Relaxed surfaces of SrLaNi2O6 (Fm-3m)

Miller indices refer to the conventional cell with roughly a = 7.6 Å. A slab's termination, or an adsorbate's site, needn't be the most stable one. Unless it was free, the lattice is the bulk crystal's, which may come from another functional.

A (311) slab (5 La, 10 Ni, 30 O and 5 Sr atoms, net moment 7 μB), relaxed in r2SCAN with the first 20 atoms held:
50
Lattice="5.3681 0 0 -2.684 8.902 0 0 0 26.5126" pbc="T T F"
O 1.342 2.832 11.253
O 4.026 2.832 11.253
O 0 7.283 11.253
La 2.684 7.283 11.253
Ni 2.684 4.046 11.826
O 0 0.809 12.398
Sr 2.684 0.809 12.398
O -1.342 5.26 12.398
O 1.342 5.26 12.398
Ni 0 6.474 12.97
La 0 3.237 13.542
O 2.684 3.237 13.542
O -1.342 7.688 13.542
O 1.342 7.688 13.542
Ni 0 0 14.115
O 1.342 1.214 14.687
O 4.026 1.214 14.687
O 0 5.665 14.687
Sr 2.684 5.665 14.687
Ni 2.684 2.428 15.259
O 1.976 4.29 7.45
O 3.392 4.29 7.45
O 2.684 0.264 7.906
Sr 0 0.025 7.992
Ni 2.684 5.716 8.409
O -1.412 6.96 8.94
O 1.412 6.96 8.94
O 0 2.391 8.975
La 2.684 2.396 9.121
Ni 0 8.124 9.423
O 2.684 4.803 10.079
Sr 0 4.902 10.116
O 1.347 0.378 10.156
O 4.021 0.378 10.156
Ni 0 1.639 10.646
La 0 7.941 15.612
O 2.684 8.135 15.839
O 1.344 3.692 15.875
O 4.024 3.692 15.875
Ni 0 4.872 16.526
Sr 0 1.667 16.89
O -1.398 6.07 17.029
O 1.398 6.07 17.029
O 2.684 1.79 17.209
Ni 2.684 7.407 17.597
La 2.684 4.215 17.853
O 0 3.951 18.118
Ni 2.684 0.359 18.28
O -1.508 8.516 18.432
O 1.508 8.516 18.432

A (311) slab (5 La, 10 Ni, 30 O and 5 Sr atoms, net moment 8.9 μB), relaxed in r2SCAN with the first 16 atoms held:
50
Lattice="5.3681 0 0 -2.684 8.902 0 0 0 27.0848" pbc="T T F"
Ni 0 1.619 11.826
O 1.342 2.832 12.398
O 4.026 2.832 12.398
O 0 7.283 12.398
La 2.684 7.283 12.398
Ni 2.684 4.046 12.97
O 0 0.809 13.542
Sr 2.684 0.809 13.542
O -1.342 5.26 13.542
O 1.342 5.26 13.542
Ni 0 6.474 14.115
La 0 3.237 14.687
O 2.684 3.237 14.687
O -1.342 7.688 14.687
O 1.342 7.688 14.687
Ni 0 0 15.259
O 0.692 2.198 7.349
O 4.676 2.198 7.349
Ni 0 3.491 8.5
Sr 2.684 8.897 8.953
O 2.684 0.223 9.07
O 1.416 4.29 9.204
O 3.952 4.29 9.204
Ni 2.684 5.608 9.592
O 0 2.216 10.014
O -1.434 6.954 9.999
O 1.434 6.954 9.999
La 2.684 2.338 10.246
Ni 0 8.071 10.552
O 1.351 0.356 11.326
O 4.017 0.356 11.326
Sr 0 4.937 11.27
O 2.684 5.005 11.393
Sr 2.684 5.6 15.663
O 1.347 1.219 15.854
O 4.021 1.219 15.854
O 0 5.839 16.076
Ni 2.684 2.427 16.427
La 0 8.165 16.734
O 1.355 3.717 16.991
O 4.013 3.717 16.991
O 2.684 8.234 17.148
Ni 0 4.813 17.776
Sr 0 1.688 17.953
O 2.684 1.631 18.201
Ni 2.684 6.901 18.326
O -1.277 5.905 18.627
O 1.277 5.905 18.627
La 2.684 3.876 19.049
O 0 3.7 19.313

A (110) slab (4 La, 8 Ni, 24 O and 4 Sr atoms, net moment 4.1 μB), relaxed in r2SCAN with the first 16 atoms held:
40
Lattice="5.3681 0 0 0 7.5916 0 0 0 26.3762" pbc="T T F"
O 0 0 11.846
La 2.684 0 11.846
Ni 0 1.898 11.846
O 0 3.796 11.846
Sr 2.684 3.796 11.846
Ni 0 5.694 11.846
O 1.342 1.898 13.188
O 4.026 1.898 13.188
O 1.342 5.694 13.188
O 4.026 5.694 13.188
Sr 0 0 14.53
O 2.684 0 14.53
Ni 2.684 1.898 14.53
La 0 3.796 14.53
O 2.684 3.796 14.53
Ni 2.684 5.694 14.53
O 1.138 1.985 8.114
O 1.138 5.607 8.114
Sr 0.042 0 9.141
O 2.877 3.796 9.094
O 2.758 0 9.178
Ni 2.53 1.907 9.189
Ni 2.53 5.685 9.189
La 0.05 3.796 9.262
O 4.154 1.879 10.322
O 4.154 5.713 10.322
O 1.504 1.916 10.683
O 1.504 5.676 10.683
O 4.188 1.88 15.694
O 4.188 5.712 15.694
O 1.47 1.917 16.054
O 1.47 5.675 16.054
La 2.735 0 17.114
Ni 5.214 1.889 17.187
O 0.074 3.796 17.198
Sr 2.726 3.796 17.235
Ni 5.214 5.703 17.187
O 0.193 0 17.282
O 3.822 1.811 18.262
O 3.822 5.781 18.262

A (100) slab (3 La, 6 Ni, 18 O and 3 Sr atoms, net moment 6.6 μB), relaxed in r2SCAN with the first 10 atoms held:
30
Lattice="5.3681 0 0 0 5.3681 0 0 0 25.1295" pbc="T T F"
Ni 2.684 0 11.616
O 1.342 1.342 11.616
O 4.026 1.342 11.616
Ni 0 2.684 11.616
O 1.342 4.026 11.616
O 4.026 4.026 11.616
La 0 0 13.514
O 2.684 0 13.514
O 0 2.684 13.514
Sr 2.684 2.684 13.514
Ni 2.684 0 7.812
O 1.365 1.365 7.826
O 4.003 1.365 7.826
Ni 0 2.684 7.812
O 1.365 4.003 7.826
O 4.003 4.003 7.826
Sr 0 0 9.69
O 2.684 0 9.737
O 0 2.684 9.737
La 2.684 2.684 9.699
Ni 2.684 0 15.465
O 1.352 1.352 15.463
O 4.016 1.352 15.463
Ni 0 2.684 15.465
O 1.352 4.016 15.463
O 4.016 4.016 15.463
La 2.684 2.684 17.038
Sr 0 0 17.171
O 2.684 0 17.4
O 0 2.684 17.4

A (211) slab (7 La, 14 Ni, 42 O and 7 Sr atoms, net moment 11 μB), relaxed in r2SCAN with the first 26 atoms held:
70
Lattice="5.3681 0 0 0 13.1491 0 0 0 26.4874" pbc="T T F"
Ni 0 1.096 11.694
Sr 0 4.383 11.694
O 2.684 4.383 11.694
Ni 0 7.67 11.694
La 0 10.958 11.694
O 2.684 10.958 11.694
O 1.342 2.192 12.469
O 4.026 2.192 12.469
O 1.342 8.766 12.469
O 4.026 8.766 12.469
O 0 0 13.244
Sr 2.684 0 13.244
Ni 2.684 3.287 13.244
O 0 6.575 13.244
La 2.684 6.575 13.244
Ni 2.684 9.862 13.244
O 1.342 4.383 14.019
O 4.026 4.383 14.019
O 1.342 10.958 14.019
O 4.026 10.958 14.019
La 0 2.192 14.793
O 2.684 2.192 14.793
Ni 0 5.479 14.793
Sr 0 8.766 14.793
O 2.684 8.766 14.793
Ni 0 12.053 14.793
O 0.707 2.207 7.273
O 4.661 2.207 7.273
Sr 0 0.103 8.579
Ni 0 3.298 8.571
O 2.684 6.702 8.649
O 2.684 0.335 8.793
La 0 6.397 8.831
Ni 0 10.138 8.95
O 1.448 11.093 9.052
O 3.92 11.093 9.052
O 1.306 4.413 9.296
O 4.062 4.413 9.296
O 0 8.591 9.869
Ni 2.684 12.151 10.027
O 0 2.097 10.065
Ni 2.684 5.499 10.057
Sr 2.684 8.734 10.22
La 2.684 2.228 10.264
O 1.349 6.528 10.888
O 4.019 6.528 10.888
O 1.309 13.035 10.957
O 4.059 13.035 10.957
O 1.364 0.015 15.559
O 4.004 0.015 15.559
O 1.318 6.662 15.582
O 4.051 6.662 15.582
La 2.684 11.083 16.157
Sr 2.684 4.286 16.302
Ni 2.684 1.055 16.437
O 0 4.486 16.437
Ni 2.684 7.59 16.48
O 0 11.117 16.554
O 1.275 2.163 17.082
O 4.093 2.163 17.082
O 1.44 8.626 17.461
O 3.928 8.626 17.461
Ni 0 9.607 17.508
Sr 0 0.128 17.761
O 2.684 6.342 17.796
La 0 6.446 17.777
O 2.684 12.906 17.772
Ni 0 3.225 17.905
O 0.712 4.415 19.144
O 4.656 4.415 19.144
